Relaxed structures from a DFT study of a C dangling bond (backed by three Si) near the interface of SiO2 on 4H-SiC(1-100)

They can include metastable forms and reference structures, such as a clean host or a free molecule. Learned potentials proposed many of the starting structures, and made any amorphous part.

A periodic cell (C80H3O69Si112, net moment 1 μB), relaxed in HSE06:
264
Lattice="12.3112 0 0 0 10.0772 0 -0.1149 0.7693 25.09" pbc="T T T"
Si 7.631 5.169 0.196
Si 4.534 5.277 0.18
C 7.771 7.074 0.208
C 1.496 7.182 0.248
C 4.616 7.192 0.161
Si 1.485 5.292 0.324
Si 10.753 5.147 0.366
C 10.748 7.038 0.377
Si 6.105 2.695 1.149
Si 3.034 2.778 1.121
C 9.157 4.543 1.141
C 6.081 4.579 1.06
Si 3.065 7.74 1.135
Si 6.173 7.771 1.063
Si 9.191 2.698 1.24
Si 12.3 2.651 1.169
C -0.005 4.537 1.185
C 3.041 4.675 1.192
Si 9.221 7.758 1.21
Si 12.288 7.76 1.192
C 12.239 9.639 1.205
C 6.179 9.655 1.172
C 9.199 9.654 1.195
C 3.054 9.569 1.357
Si 1.494 0.2 2.048
Si 4.614 0.21 2.029
C 1.535 2.088 2.035
C 4.558 2.103 2.008
Si 7.674 0.191 2.102
Si 10.729 0.187 2.107
C 7.64 2.087 2.078
C 10.749 2.082 2.082
Si 6.116 5.218 2.88
Si 9.185 5.213 2.923
C 3.06 7.126 2.933
C 6.155 7.117 2.86
Si 3.051 5.242 2.956
Si 12.288 5.201 2.955
C 9.214 7.108 2.958
C 12.291 7.101 2.95
Si 1.518 2.704 3.819
Si 4.577 2.708 3.801
Si 7.657 2.707 3.835
Si 10.747 2.705 3.841
C 1.515 4.593 3.847
C 4.593 4.597 3.81
C 7.649 4.595 3.807
C 10.732 4.592 3.821
Si 1.519 7.746 3.829
Si 7.669 7.736 3.817
Si 10.753 7.732 3.842
Si 4.61 7.752 3.788
C 1.501 9.635 3.834
C 4.606 9.641 3.818
C 7.675 9.624 3.855
C 10.741 9.621 3.861
Si 3.053 0.184 4.701
Si 6.133 0.188 4.716
Si 9.209 0.182 4.739
Si 12.281 0.185 4.73
C 3.049 2.079 4.7
C 6.118 2.08 4.693
C 9.205 2.08 4.72
C 12.286 2.081 4.712
Si 1.509 5.226 5.618
Si 4.592 5.227 5.585
Si 7.662 5.227 5.588
Si 10.74 5.226 5.598
C 1.514 7.12 5.611
C 4.602 7.123 5.575
C 7.671 7.118 5.593
C 10.749 7.116 5.613
Si 3.045 2.705 6.47
Si 6.127 2.705 6.459
Si 9.212 2.706 6.492
Si 12.278 2.707 6.484
C 3.055 4.596 6.494
C 6.123 4.592 6.465
C 9.207 4.596 6.482
C 12.27 4.596 6.498
Si -0.029 7.742 6.504
Si 3.062 7.742 6.482
Si 6.136 7.745 6.474
Si 9.21 7.744 6.491
C -0.029 9.63 6.501
C 3.049 9.631 6.479
C 6.135 9.632 6.484
C 9.216 9.632 6.506
C 4.59 2.078 7.323
C 1.499 2.079 7.354
C 7.666 2.08 7.35
C 10.752 2.088 7.394
Si 1.509 10.262 7.374
Si 4.591 10.26 7.353
Si 7.675 10.264 7.371
Si 10.753 10.267 7.397
Si 6.123 5.225 8.231
C 6.146 7.117 8.242
Si 3.055 5.223 8.279
Si 9.21 5.229 8.26
Si 12.262 5.226 8.28
C -0.037 7.119 8.287
C 3.063 7.117 8.268
C 9.212 7.122 8.266
Si 1.488 2.697 9.122
Si 4.594 2.705 9.074
Si 7.665 2.709 9.116
C 1.489 4.588 9.145
C 7.657 4.596 9.091
Si 4.623 7.732 9.139
Si 7.676 7.749 9.148
C 4.598 9.616 9.117
C 7.683 9.634 9.141
Si 10.753 2.714 9.182
C 4.609 4.594 9.162
C 10.728 4.606 9.208
Si 1.514 7.743 9.15
Si 10.731 7.749 9.182
C 1.502 9.63 9.152
C 10.758 9.638 9.174
C 3.054 2.046 9.903
C 6.111 2.07 9.949
C 9.197 2.081 10.013
Si 3.062 10.227 10.003
Si 6.13 10.265 9.986
Si 9.218 10.275 10.041
C -0.013 2.098 10.102
Si -0.021 10.271 10.081
Si 7.649 5.235 10.836
Si 1.481 5.235 10.911
C 1.518 7.126 10.926
C 4.667 7.114 10.923
C 7.681 7.135 10.93
Si 4.649 5.22 10.972
Si 10.716 5.258 11.013
C 10.71 7.151 10.988
Si 3.036 2.7 11.599
Si 6.068 2.677 11.7
C 3.033 4.588 11.731
Si 9.21 2.687 11.784
C 6.207 4.55 11.843
C 9.119 4.566 11.775
Si 3.111 7.696 11.765
Si -0.031 7.762 11.803
Si 6.176 7.807 11.823
C 3.076 9.569 11.784
C 6.139 9.68 11.75
C 9.223 9.698 11.83
Si -0.012 2.752 11.916
C -0.047 4.649 11.92
Si 9.173 7.822 11.867
C -0.018 9.626 11.878
C 1.616 2.051 12.643
C 4.515 2.094 12.577
C 7.604 2.124 12.623
Si 4.593 10.282 12.638
C 10.736 2.089 12.704
Si 1.572 10.223 12.681
Si 7.649 10.335 12.658
Si 10.763 10.294 12.785
O 8.693 4.944 13.128
O 3.28 6.923 13.217
O 12.233 7.1 13.302
Si 2.985 5.335 13.435
Si 7.153 4.447 13.505
O 6.386 7.51 13.451
O 8.969 7.571 13.497
Si 0.078 5.506 13.607
H 10.669 2.48 13.728
O 2.122 2.527 13.922
O 7.314 2.836 13.861
H 4.633 9.832 14.044
Si 3.761 2.781 14.109
O 1.561 5.249 14.178
O 1.735 9.718 14.211
O 7.609 9.732 14.173
O 3.997 4.405 14.308
Si 7.656 8.106 14.324
O 10.823 9.837 14.359
O 6.629 5.12 14.839
O 11.391 5.091 14.804
O 4.194 2.091 15.476
O 2.794 7.747 15.743
Si 1.767 9.008 15.658
O 7.657 7.837 15.917
Si 11.189 9.424 15.887
O 0.24 8.539 15.953
Si 11.344 4.687 16.369
Si 6.109 5.167 16.364
O 11.025 3.103 16.454
O 5.079 6.416 16.451
O 9.959 8.688 16.6
O 2.293 10.104 16.741
O 11.515 0.629 16.792
Si 3.992 7.533 16.828
Si 4.203 2.844 16.909
O 5.489 3.793 16.947
O 2.96 3.857 17.102
O 0.458 4.931 17.135
O 10.137 5.454 17.098
O 4.632 9.03 17.081
O 7.435 5.272 17.229
Si 8.508 8.362 17.231
Si 11.7 2.042 17.47
O 0.937 2.429 17.713
Si 3.601 10.154 17.707
Si 1.537 3.929 17.84
O 4.194 1.573 17.916
Si 8.797 5.537 18
O 7.783 9.645 17.964
O 3.268 7.116 18.219
O 8.671 7.145 18.324
O 11.038 2.148 18.93
O 8.866 4.374 19.144
O 3.202 9.608 19.179
O 1.807 4.338 19.376
Si 8.011 10.213 19.501
Si 3.338 8.032 19.555
O 9.58 9.8 19.641
O 7.881 1.797 19.782
O 4.809 7.785 20.161
Si 8.545 3.263 20.312
O 11.695 8.184 20.366
Si 11.274 2.181 20.531
O 2.079 7.64 20.458
O 7.002 9.327 20.467
Si 10.667 9.393 20.76
Si 1.205 4.355 20.874
O 0.187 3.108 21.015
O 11.521 0.667 21.055
O 9.896 2.814 21.086
O 0.403 5.76 21.056
Si 0.617 7.367 21.075
Si 6.101 8.086 21.076
O 6.925 6.695 21.258
O 7.774 4.198 21.432
O 2.43 4.157 21.949
O 9.68 8.984 21.963
Si 7.793 5.659 22.168
O 9.232 6.436 22.358
O 5.487 8.375 22.536
O 0.636 7.909 22.583
Si 9.374 7.896 23.081
O 2.939 8.981 23.134
Si 2.742 4.512 23.497
Si 4.473 8.95 23.63
O 7.315 5.475 23.721
Si 1.413 8.804 23.659
O 0.764 10.308 23.702
O 4.091 5.422 23.762
O 4.965 10.509 23.765
O 7.651 0.904 23.88
O 10.495 0.873 23.913
O 1.459 5.422 23.917
O 8.005 8.242 23.926
H 10.689 5.501 24.045
O 10.648 8.115 24.063
Si 11.985 1.041 24.58
Si 6.176 1.125 24.572
Si 9.073 1.21 24.62
O 2.86 3.267 24.569
O -0.094 2.658 24.782
O 5.97 2.732 24.762
O 9.084 2.829 24.831

A periodic cell (C80H3O69Si112, charge -1), relaxed in HSE06:
264
Lattice="12.3112 0 0 0 10.0772 0 -0.1149 0.7693 25.09" pbc="T T T"
Si 7.628 5.167 0.206
Si 4.526 5.294 0.19
C 7.77 7.071 0.215
C 4.612 7.2 0.171
Si 1.493 5.304 0.332
C 1.502 7.188 0.258
Si 10.757 5.145 0.375
C 10.75 7.036 0.384
Si 3.034 2.758 1.115
C 9.158 4.54 1.147
C 6.079 4.576 1.063
Si 3.063 7.834 1.148
Si 6.165 7.776 1.063
Si 0 2.643 1.176
Si 6.096 2.686 1.153
Si 9.193 2.695 1.248
C -0.002 4.533 1.188
C 3.041 4.666 1.192
Si 9.222 7.758 1.212
Si 12.296 7.765 1.192
C 3.051 9.626 1.214
C 12.245 9.637 1.209
C 6.173 9.654 1.171
C 9.2 9.654 1.203
Si 1.566 0.172 2.008
Si 4.542 0.181 1.987
C 1.539 2.081 2.039
C 4.557 2.096 2.011
Si 7.662 0.187 2.099
Si 10.741 0.183 2.107
C 7.639 2.085 2.082
C 10.752 2.079 2.087
Si 6.112 5.216 2.88
Si 9.185 5.211 2.926
C 3.06 7.117 2.934
C 6.154 7.115 2.863
Si 3.051 5.246 2.952
Si 12.293 5.2 2.955
C 9.213 7.106 2.962
C 12.292 7.099 2.953
Si 1.52 2.697 3.811
Si 4.576 2.7 3.792
Si 7.655 2.703 3.835
Si 10.75 2.701 3.841
C 1.516 4.587 3.849
C 4.593 4.591 3.812
C 7.648 4.593 3.81
C 10.733 4.589 3.824
Si 7.665 7.735 3.814
Si 10.757 7.731 3.839
Si 1.527 7.751 3.822
Si 4.601 7.757 3.781
C 1.496 9.636 3.833
C 4.612 9.642 3.816
C 7.674 9.622 3.857
C 10.742 9.619 3.865
Si -0.02 0.179 4.721
Si 3.053 0.174 4.686
Si 6.124 0.182 4.707
Si 9.209 0.179 4.734
C 3.05 2.075 4.702
C 6.118 2.077 4.696
C 9.206 2.078 4.723
C 12.287 2.078 4.716
Si 1.51 5.224 5.612
Si 4.591 5.225 5.578
Si 7.661 5.225 5.585
Si 10.741 5.224 5.596
C 1.513 7.117 5.614
C 4.603 7.121 5.578
C 7.671 7.116 5.595
C 10.75 7.114 5.616
Si 3.045 2.701 6.462
Si 6.126 2.701 6.453
Si 9.212 2.704 6.489
Si 12.279 2.704 6.479
C 3.055 4.592 6.496
C 6.122 4.59 6.467
C 9.207 4.593 6.484
C 12.271 4.594 6.5
Si -0.027 7.741 6.5
Si 3.062 7.74 6.477
Si 6.134 7.744 6.47
Si 9.21 7.742 6.487
C 3.049 9.628 6.481
C 6.138 9.631 6.488
C 9.216 9.63 6.508
C 12.28 9.628 6.505
C 4.59 2.075 7.325
Si 4.59 10.256 7.346
C 1.499 2.077 7.356
C 7.666 2.078 7.353
C 10.752 2.087 7.397
Si 1.509 10.259 7.367
Si 7.674 10.262 7.368
Si 10.754 10.264 7.393
Si 6.123 5.223 8.227
C 6.146 7.115 8.245
Si 3.054 5.221 8.274
Si 9.21 5.227 8.257
Si 12.262 5.224 8.275
C -0.038 7.117 8.29
C 3.063 7.115 8.271
C 9.212 7.12 8.268
Si 1.488 2.695 9.117
Si 4.594 2.703 9.069
Si 7.665 2.707 9.113
C 1.489 4.586 9.146
C 7.657 4.594 9.093
Si 1.514 7.741 9.147
Si 4.623 7.73 9.136
Si 7.676 7.747 9.145
C 4.598 9.614 9.119
C 7.684 9.633 9.144
Si 10.753 2.712 9.178
C 4.609 4.592 9.164
C 10.727 4.604 9.209
Si 10.731 7.747 9.179
C 1.502 9.628 9.154
C 10.757 9.636 9.176
C 3.054 2.044 9.904
C 6.11 2.069 9.95
C 9.197 2.079 10.015
Si 3.061 10.225 9.999
Si 6.13 10.263 9.983
Si 9.218 10.274 10.04
C -0.013 2.096 10.103
Si -0.021 10.268 10.078
Si 7.649 5.234 10.834
Si 1.48 5.234 10.907
C 1.518 7.124 10.928
C 4.667 7.113 10.926
C 7.681 7.133 10.933
Si 4.648 5.219 10.968
Si 10.715 5.256 11.01
C 10.709 7.15 10.99
Si 3.035 2.698 11.596
Si 6.068 2.676 11.697
C 3.032 4.586 11.732
Si 9.209 2.686 11.781
C 6.207 4.548 11.844
C 9.118 4.565 11.776
Si 3.11 7.694 11.764
Si -0.031 7.76 11.802
Si 6.176 7.806 11.823
C 3.075 9.567 11.785
C 6.139 9.68 11.752
C 9.222 9.697 11.832
Si -0.013 2.75 11.912
C -0.048 4.647 11.92
Si 9.173 7.821 11.866
C -0.018 9.624 11.88
C 1.615 2.05 12.642
C 4.515 2.093 12.577
C 7.603 2.124 12.624
Si 4.592 10.28 12.636
C 10.736 2.088 12.704
Si 1.571 10.222 12.678
Si 7.649 10.335 12.657
Si 10.762 10.293 12.783
O 8.693 4.943 13.13
O 3.278 6.923 13.219
O 12.233 7.099 13.303
Si 2.983 5.334 13.431
Si 7.151 4.446 13.502
O 6.386 7.511 13.454
O 8.97 7.572 13.5
Si 0.078 5.504 13.604
H 10.669 2.478 13.728
O 2.121 2.525 13.923
O 7.314 2.836 13.862
H 4.632 9.834 14.043
Si 3.76 2.781 14.106
O 1.56 5.247 14.178
O 1.732 9.721 14.212
O 7.609 9.735 14.175
O 3.994 4.405 14.309
Si 7.657 8.109 14.325
O 10.822 9.84 14.362
O 6.628 5.119 14.838
O 11.392 5.091 14.805
O 4.191 2.095 15.477
O 2.793 7.75 15.744
Si 1.766 9.011 15.658
O 7.658 7.842 15.92
Si 11.188 9.428 15.889
O 0.239 8.542 15.956
Si 11.343 4.687 16.369
Si 6.107 5.169 16.362
O 5.078 6.42 16.448
O 11.027 3.102 16.455
O 9.959 8.693 16.605
O 2.293 10.107 16.74
O 11.517 0.631 16.796
Si 3.991 7.537 16.829
Si 4.198 2.848 16.909
O 5.485 3.797 16.947
O 2.957 3.86 17.105
O 0.455 4.933 17.137
O 10.132 5.45 17.096
O 4.631 9.035 17.077
O 7.431 5.275 17.228
Si 8.508 8.364 17.238
Si 11.7 2.044 17.476
O 0.938 2.433 17.716
Si 3.6 10.156 17.709
Si 1.534 3.934 17.847
O 4.191 1.576 17.915
Si 8.794 5.534 18.002
O 7.783 9.642 17.976
O 3.268 7.121 18.218
O 8.673 7.143 18.324
O 11.038 2.155 18.933
O 8.86 4.368 19.14
O 3.201 9.609 19.178
O 1.806 4.346 19.379
Si 8.011 10.207 19.519
Si 3.34 8.033 19.561
O 9.581 9.797 19.649
O 7.881 1.794 19.79
O 4.816 7.789 20.149
Si 8.542 3.263 20.32
O 11.701 8.193 20.376
Si 11.276 2.188 20.538
O 2.078 7.639 20.454
O 7 9.323 20.48
Si 10.669 9.396 20.775
Si 1.207 4.369 20.884
O 0.19 3.117 21.011
O 11.521 0.674 21.053
O 9.898 2.822 21.087
O 0.397 5.769 21.053
Si 0.621 7.377 21.096
Si 6.093 8.08 21.095
O 6.921 6.689 21.254
O 7.772 4.201 21.431
O 2.434 4.179 21.948
O 9.678 8.986 21.97
Si 7.792 5.663 22.177
O 9.231 6.441 22.348
O 5.465 8.343 22.543
O 0.65 7.913 22.597
Si 9.373 7.895 23.091
O 2.942 8.98 23.114
Si 2.744 4.532 23.506
Si 4.466 8.96 23.647
O 7.324 5.473 23.726
Si 1.427 8.82 23.681
O 0.74 10.305 23.673
O 5.011 10.504 23.712
O 4.092 5.443 23.762
O 7.662 0.908 23.884
O 10.498 0.877 23.919
O 1.456 5.438 23.918
O 7.999 8.233 23.926
H 10.683 5.5 24.053
O 10.646 8.109 24.067
Si 11.994 1.037 24.589
Si 6.178 1.119 24.574
Si 9.079 1.211 24.631
O 2.862 3.281 24.556
O -0.095 2.658 24.784
O 5.977 2.73 24.763
O 9.089 2.832 24.837

A periodic cell (C80H3O69Si112, charge +1), relaxed in HSE06:
264
Lattice="12.3112 0 0 0 10.0772 0 -0.1149 0.7693 25.09" pbc="T T T"
Si 7.634 5.168 0.185
Si 4.541 5.266 0.171
C 7.774 7.075 0.203
C 1.494 7.182 0.244
C 4.622 7.191 0.157
Si 1.481 5.283 0.317
Si 10.753 5.146 0.357
C 10.749 7.039 0.371
Si 6.115 2.7 1.143
Si 3.034 2.785 1.116
C 9.158 4.543 1.136
C 6.083 4.58 1.059
Si 3.07 7.681 1.121
Si 6.18 7.766 1.064
Si 9.192 2.699 1.233
Si 12.293 2.655 1.163
C -0.005 4.537 1.184
C 3.042 4.679 1.19
Si 9.222 7.756 1.209
Si 12.284 7.755 1.194
C 12.239 9.636 1.202
C 6.185 9.653 1.171
C 9.2 9.653 1.188
C 3.06 9.505 1.518
Si 4.662 0.23 2.044
C 1.538 2.09 2.032
C 4.558 2.106 2.005
Si 1.451 0.218 2.068
Si 7.684 0.194 2.102
Si 10.722 0.19 2.106
C 7.641 2.088 2.075
C 10.75 2.082 2.078
Si 6.121 5.217 2.88
Si 9.186 5.213 2.921
C 3.06 7.136 2.947
C 6.156 7.118 2.859
C 12.291 7.101 2.949
Si 3.05 5.23 2.956
Si 12.284 5.2 2.955
C 9.214 7.109 2.955
Si 1.518 2.708 3.826
Si 4.577 2.711 3.808
Si 7.66 2.711 3.835
Si 10.744 2.708 3.84
C 1.514 4.597 3.845
C 4.593 4.602 3.808
C 7.65 4.597 3.804
C 10.732 4.593 3.819
Si 1.508 7.737 3.84
Si 4.62 7.741 3.797
Si 7.673 7.735 3.821
Si 10.75 7.731 3.846
C 1.511 9.626 3.846
C 4.591 9.63 3.825
C 7.676 9.625 3.851
C 10.739 9.622 3.857
Si 3.052 0.192 4.719
Si 6.147 0.197 4.72
Si 9.209 0.185 4.742
Si 12.267 0.194 4.736
C 3.049 2.082 4.699
C 6.118 2.084 4.69
C 9.205 2.081 4.718
C 12.286 2.084 4.709
Si 1.508 5.224 5.625
Si 4.592 5.225 5.592
Si 7.663 5.227 5.591
Si 10.738 5.226 5.601
C 1.513 7.119 5.613
C 4.602 7.122 5.576
C 7.671 7.119 5.591
C 10.749 7.117 5.611
Si 3.044 2.707 6.479
Si 6.127 2.707 6.465
Si 9.211 2.708 6.495
Si 12.277 2.709 6.489
C 3.055 4.597 6.494
C 6.123 4.593 6.463
C 9.206 4.596 6.48
C 12.27 4.597 6.496
Si 3.061 7.741 6.489
Si 6.139 7.744 6.479
Si 9.21 7.744 6.496
Si 12.279 7.741 6.51
C -0.026 9.629 6.497
C 3.049 9.631 6.483
C 6.13 9.632 6.478
C 9.216 9.633 6.503
C 4.59 2.079 7.322
C 7.666 2.081 7.348
C 1.498 2.081 7.353
C 10.752 2.089 7.392
Si 1.507 10.265 7.382
Si 4.591 10.263 7.36
Si 7.676 10.267 7.374
Si 10.75 10.269 7.401
Si 6.123 5.226 8.236
C 6.145 7.118 8.24
Si 3.054 5.223 8.286
Si 9.21 5.23 8.264
Si 12.261 5.227 8.285
C -0.037 7.119 8.286
C 3.063 7.118 8.267
C 9.212 7.122 8.265
Si 1.487 2.699 9.128
Si 4.594 2.706 9.08
Si 7.665 2.71 9.121
C 1.489 4.589 9.144
C 7.657 4.596 9.09
Si 4.624 7.733 9.143
C 4.597 9.616 9.117
C 7.681 9.634 9.137
Si 10.753 2.715 9.186
C 4.609 4.595 9.161
C 10.727 4.606 9.207
Si 1.513 7.744 9.155
Si 7.677 7.749 9.151
Si 10.731 7.749 9.186
C 1.502 9.63 9.152
C 10.759 9.638 9.171
C 3.053 2.047 9.903
C 6.11 2.071 9.948
C 9.197 2.081 10.012
Si 3.061 10.228 10.008
Si 6.13 10.266 9.989
Si 9.218 10.277 10.043
C -0.014 2.098 10.101
Si -0.022 10.272 10.086
Si 7.648 5.236 10.839
Si 1.48 5.236 10.916
C 1.518 7.126 10.926
C 4.667 7.114 10.922
C 7.681 7.135 10.928
Si 4.648 5.221 10.977
Si 10.716 5.258 11.018
C 10.71 7.152 10.986
Si 3.036 2.7 11.603
Si 6.068 2.678 11.704
C 3.033 4.588 11.731
C 6.139 9.681 11.75
Si 9.21 2.687 11.787
C 6.207 4.55 11.843
C 9.118 4.566 11.775
Si 3.111 7.697 11.768
Si -0.031 7.763 11.805
Si 6.177 7.808 11.825
C 3.076 9.569 11.784
C 9.222 9.699 11.827
Si -0.012 2.753 11.921
C -0.047 4.649 11.92
Si 9.173 7.823 11.868
C -0.018 9.627 11.878
C 1.615 2.051 12.645
C 4.515 2.093 12.577
C 7.604 2.124 12.623
Si 4.593 10.282 12.641
C 10.736 2.088 12.704
Si 1.572 10.223 12.685
Si 7.649 10.335 12.66
Si 10.763 10.294 12.787
O 8.693 4.945 13.125
O 3.282 6.923 13.216
O 12.233 7.101 13.301
Si 2.986 5.335 13.439
O 6.385 7.508 13.449
Si 7.153 4.448 13.509
O 8.968 7.57 13.494
Si 0.077 5.507 13.611
H 10.666 2.479 13.729
O 2.123 2.529 13.922
O 7.313 2.836 13.859
H 4.634 9.828 14.045
Si 3.762 2.78 14.114
O 1.561 5.249 14.177
O 1.738 9.713 14.211
O 7.609 9.73 14.172
O 3.999 4.404 14.307
Si 7.655 8.104 14.325
O 10.822 9.834 14.357
O 6.629 5.122 14.84
O 11.387 5.09 14.803
O 4.197 2.088 15.477
O 2.794 7.743 15.746
Si 1.767 9.004 15.662
O 7.655 7.834 15.916
Si 11.188 9.421 15.887
O 0.24 8.538 15.952
Si 11.343 4.688 16.369
Si 6.111 5.165 16.367
O 11.022 3.105 16.456
O 5.08 6.413 16.455
O 9.958 8.686 16.598
O 2.294 10.102 16.741
O 11.512 0.628 16.79
Si 3.993 7.53 16.83
Si 4.207 2.841 16.911
O 5.493 3.79 16.948
O 2.963 3.854 17.1
O 0.461 4.931 17.129
O 10.141 5.46 17.101
O 4.632 9.026 17.087
O 7.438 5.269 17.229
Si 8.507 8.361 17.229
Si 11.699 2.041 17.466
O 0.936 2.428 17.71
Si 3.602 10.153 17.708
Si 1.537 3.927 17.831
O 4.196 1.571 17.919
Si 8.799 5.541 17.999
O 7.782 9.647 17.958
O 3.269 7.112 18.224
O 8.668 7.148 18.326
O 11.039 2.145 18.93
O 8.87 4.381 19.148
O 3.2 9.608 19.182
O 1.804 4.335 19.371
Si 8.01 10.219 19.49
Si 3.335 8.033 19.554
O 9.578 9.804 19.638
O 7.879 1.8 19.777
O 4.8 7.786 20.18
Si 8.547 3.263 20.305
O 11.689 8.181 20.366
Si 11.272 2.179 20.528
O 2.077 7.643 20.465
O 7.003 9.332 20.462
Si 10.664 9.395 20.752
Si 1.201 4.349 20.863
O 0.185 3.103 21.021
O 11.52 0.664 21.061
O 9.894 2.81 21.087
O 0.404 5.755 21.061
Si 0.612 7.362 21.064
Si 6.107 8.092 21.067
O 6.927 6.702 21.262
O 7.775 4.196 21.433
O 2.429 4.147 21.944
O 9.679 8.986 21.962
Si 7.792 5.656 22.161
O 9.232 6.431 22.369
O 5.509 8.396 22.539
O 0.628 7.903 22.581
Si 9.375 7.896 23.074
O 2.94 8.975 23.14
Si 2.741 4.504 23.484
Si 1.408 8.797 23.643
Si 4.478 8.948 23.616
O 7.308 5.475 23.718
O 0.781 10.309 23.716
O 4.092 5.413 23.761
O 4.937 10.514 23.796
O 7.644 0.901 23.879
O 10.497 0.87 23.913
O 1.462 5.416 23.916
O 8.009 8.249 23.931
H 10.697 5.499 24.038
O 10.648 8.118 24.062
Si 11.985 1.044 24.57
Si 6.174 1.129 24.566
Si 9.071 1.209 24.611
O 2.861 3.262 24.571
O -0.089 2.657 24.781
O 5.966 2.733 24.761
O 9.083 2.826 24.826
